Relaxed structures from a DFT study of these cases:
- solid In(C6H14PSe2)3 (C6H14PSe2 has SMILES CC(C)P(=[Se])([Se-])C(C)C); molecular crystal, 4 formula units per primitive cell, hypothetical packing copied from the Ga analogue
- gaseous In(C6H14PSe2)3 (C6H14PSe2 has SMILES CC(C)P(=[Se])([Se-])C(C)C); 4 formula units per primitive cell, hypothetical packing copied from the Ga analogue

They can include metastable forms, forms that only their symmetry keeps from distorting, and reference structures, such as a clean host or a free molecule. Many lattices were held, and may come from another functional.

The crystal (In(C6H14PSe2)3), relaxed in rev-vdW-DF2 with the lattice free:
{"group": "P2_1/c", "cell": {"a": 8.604, "b": 20.733, "c": 17.237, "beta": 98.93}, "sites": [["C", "4e", 0.0012, 0.147, 0.4355], ["C", "4e", 0.0069, 0.6142, 0.5003], ["C", "4e", 0.0278, 0.6759, 0.4542], ["C", "4e", 0.0407, 0.5755, 0.0758], ["C", "4e", 0.1396, 0.6062, 0.5695], ["C", "4e", 0.1494, 0.0655, 0.2898], ["C", "4e", 0.1589, 0.1347, 0.2602], ["C", "4e", 0.1826, 0.7207, 0.7729], ["C", "4e", 0.2, 0.561, 0.0506], ["C", "4e", 0.2888, 0.0488, 0.353], ["C", "4e", 0.3292, 0.0606, 0.1062], ["C", "4e", 0.3409, 0.118, 0.0513], ["C", "4e", 0.3552, 0.7389, 0.7735], ["C", "4e", 0.3892, 0.7423, 0.1919], ["C", "4e", 0.4302, 0.7035, 0.966], ["C", "4e", 0.431, 0.6472, 0.9085], ["C", "4e", 0.4618, 0.0924, 0.5562], ["C", "4e", 0.4971, 0.6208, 0.4744], ["H", "4e", 0.0049, 0.5717, 0.4612], ["H", "4e", 0.0079, 0.6607, 0.0034], ["H", "4e", 0.0359, 0.7183, 0.4934], ["H", "4e", 0.0513, 0.046, 0.4598], ["H", "4e", 0.0576, 0.1464, 0.2153], ["H", "4e", 0.0687, 0.1843, 0.0946], ["H", "4e", 0.0799, 0.6777, 0.1043], ["H", "4e", 0.107, 0.7404, 0.2446], ["H", "4e", 0.122, 0.158, 0.4263], ["H", "4e", 0.1242, 0.563, 0.6045], ["H", "4e", 0.1379, 0.6723, 0.4291], ["H", "4e", 0.1452, 0.6485, 0.6086], ["H", "4e", 0.148, 0.0317, 0.2399], ["H", "4e", 0.1519, 0.676, 0.7392], ["H", "4e", 0.1536, 0.7136, 0.8324], ["H", "4e", 0.1632, 0.1702, 0.3081], ["H", "4e", 0.1948, 0.5744, 0.9883], ["H", "4e", 0.2131, 0.0568, 0.1251], ["H", "4e", 0.2313, 0.5096, 0.0575], ["H", "4e", 0.2528, 0.6023, 0.5478], ["H", "4e", 0.2676, 0.1408, 0.2345], ["H", "4e", 0.2805, 0.5005, 0.8758], ["H", "4e", 0.2937, 0.5892, 0.0863], ["H", "4e", 0.2973, 0.0829, 0.4024], ["H", "4e", 0.31, 0.6286, 0.8905], ["H", "4e", 0.3171, 0.1638, 0.0805], ["H", "4e", 0.3201, 0.6989, 0.1723], ["H", "4e", 0.3404, 0.1102, 0.5392], ["H", "4e", 0.3489, 0.7423, 0.9427], ["H", "4e", 0.3528, 0.0151, 0.0769], ["H", "4e", 0.3567, 0.7184, 0.6495], ["H", "4e", 0.387, 0.7199, 0.314], ["H", "4e", 0.3936, 0.686, 0.0209], ["H", "4e", 0.399, 0.0519, 0.3279], ["H", "4e", 0.4059, 0.6273, 0.4223], ["H", "4e", 0.419, 0.0653, 0.1591], ["H", "4e", 0.4507, 0.2241, 0.5187], ["H", "4e", 0.459, 0.0527, 0.5982], ["H", "4e", 0.4721, 0.575, 0.5024], ["H", "4e", 0.4854, 0.231, 0.3074], ["H", "4e", 0.4883, 0.6605, 0.516], ["H", "4e", 0.4957, 0.5735, 0.9964], ["In", "4e", 0.2414, 0.1023, 0.7782], ["P", "4e", 0.0421, 0.5462, 0.1781], ["P", "4e", 0.1851, 0.1121, 0.9644], ["P", "4e", 0.4905, 0.6739, 0.815], ["Se", "4e", 0.0371, 0.0622, 0.6593], ["Se", "4e", 0.2005, 0.1943, 0.8831], ["Se", "4e", 0.2091, 0.0207, 0.8975], ["Se", "4e", 0.2403, 0.5824, 0.258], ["Se", "4e", 0.2682, 0.2098, 0.6674], ["Se", "4e", 0.4581, 0.5889, 0.7345]]}

A free molecule (18 C, 42 H, 1 In, 3 P and 6 Se atoms), relaxed in rev-vdW-DF2:
70
pbc="F F F"
H 1.405 2.458 3.875
H 0.023 1.632 4.642
H 0.78 3.037 5.446
H 0.588 5.341 4.44
H -0.501 5.67 3.074
H 1.048 4.824 2.801
H -3.388 2.647 0.233
H -1.936 3.224 -0.624
H -3.346 4.305 -0.433
H -2.957 4.966 3.249
H -3.939 3.617 2.615
H -3.985 5.21 1.819
H -2.189 2.182 -3.977
H -3.364 1.59 -2.774
H -3.841 1.731 -4.491
H -1.179 0.484 -5.729
H -2.879 0.263 -6.222
H -1.881 -1.153 -5.821
H 0.643 -3.5 -4.237
H 1.165 -1.794 -4.117
H -0.097 -2.266 -5.283
H -2.479 -2.924 -4.365
H -2.746 -2.954 -2.595
H -1.708 -4.175 -3.369
H 1.128 -5.559 -0.047
H 0.83 -3.945 -0.752
H 0.155 -4.358 0.847
H 1.803 -4.586 2.897
H 2.633 -5.837 1.94
H 3.561 -4.474 2.605
H 4.911 -1.57 0.101
H 5.07 -3.138 0.942
H 5.923 -1.706 1.559
H 4.72 0.106 2.813
H 2.936 0.123 2.906
H 3.748 0.427 1.35
H -1.37 3.705 4.372
H -1.532 4.922 1.177
H -3.378 -0.662 -3.886
H -0.303 -2.488 -2.215
H 3.147 -4.091 0.158
H 3.827 -2.225 2.923
Se -2.183 0.975 2.614
Se 0.478 0.868 -3.013
Se 0.63 2.46 0.828
Se -2.324 -0.481 -0.927
Se 1.866 -1.032 -0.731
Se 0.527 -1.727 2.56
C 0.491 2.612 4.472
C 0.198 4.932 3.494
C -2.745 3.524 0.059
C -3.328 4.488 2.331
C -3.015 1.472 -3.81
C -2.089 -0.109 -5.549
C 0.299 -2.453 -4.274
C -2.001 -3.113 -3.39
C 1.025 -4.487 0.185
C 2.598 -4.756 2.154
C 4.988 -2.051 1.089
C 3.794 -0.161 2.28
C -0.46 3.575 3.757
C -2.201 4.065 1.384
C -2.55 0.041 -4.095
C -0.76 -2.239 -3.19
C 2.302 -3.986 0.864
C 3.798 -1.66 1.972
P -1.093 2.811 2.188
P -1.205 -0.447 -2.903
P 2.198 -2.157 1.17
In -0.287 -0.025 0.637

A free molecule (18 C, 42 H, 1 In, 3 P and 6 Se atoms), relaxed in rev-vdW-DF2:
70
pbc="F F F"
H -1.195 3.868 -1.504
H -2.544 3.291 -0.496
H -2.771 4.708 -1.561
H -2.789 4.457 -4.05
H -2.799 2.859 -4.83
H -1.293 3.491 -4.109
H -2.512 -1.822 -2.962
H -1.043 -1.312 -3.828
H -2.482 -1.834 -4.749
H -4.613 1.183 -4.072
H -4.632 -0.256 -3.014
H -4.561 -0.446 -4.783
H -2.564 -3.344 -0.801
H -2.992 -2.794 0.837
H -3.605 -4.361 0.236
H -2.061 -6.294 -0.126
H -0.359 -6.244 0.386
H -0.881 -5.355 -1.073
H 1.818 -5.445 3.33
H 0.115 -5.591 2.84
H 0.685 -4.11 3.658
H 2.882 -2.947 0.747
H 3.439 -4.028 2.056
H 2.454 -2.587 2.437
H 2.618 0.658 4.983
H 2.336 -0.14 3.408
H 1.066 0.878 4.127
H 1.343 3.478 4.12
H 2.777 3.169 5.129
H 2.924 4.177 3.672
H 4.807 4.55 0.494
H 4.796 2.771 0.432
H 4.732 3.616 2.004
H 1.315 3.856 -0.701
H 2.816 3.073 -1.249
H 2.783 4.839 -0.979
H -3.835 2.674 -2.551
H -2.259 0.659 -4.773
H -1.707 -4.695 1.833
H 1.511 -5.04 0.827
H 3.821 1.883 3.181
H 2.442 4.491 1.461
Se -2.72 0.211 -0.565
Se 0.457 -2.513 -1.112
Se 0.16 1.207 -2.507
Se -0.524 -1.577 2.238
Se 2.735 0.374 0.408
Se -0.091 2.317 1.552
C -2.286 3.723 -1.474
C -2.387 3.433 -3.987
C -2.141 -1.291 -3.853
C -4.209 0.169 -3.939
C -2.741 -3.678 0.233
C -1.173 -5.646 -0.051
C 0.956 -4.889 2.927
C 2.604 -3.399 1.709
C 2.153 0.774 3.991
C 2.429 3.289 4.091
C 4.385 3.646 0.961
C 2.411 3.871 -0.608
C -2.743 2.827 -2.626
C -2.678 0.14 -3.89
C -1.514 -4.407 0.783
C 1.341 -4.254 1.587
C 2.729 2.012 3.3
C 2.858 3.675 0.842
P -2.035 1.118 -2.446
P -0.062 -3.252 0.892
P 2.099 2.137 1.556
In 0.002 0.002 0.001
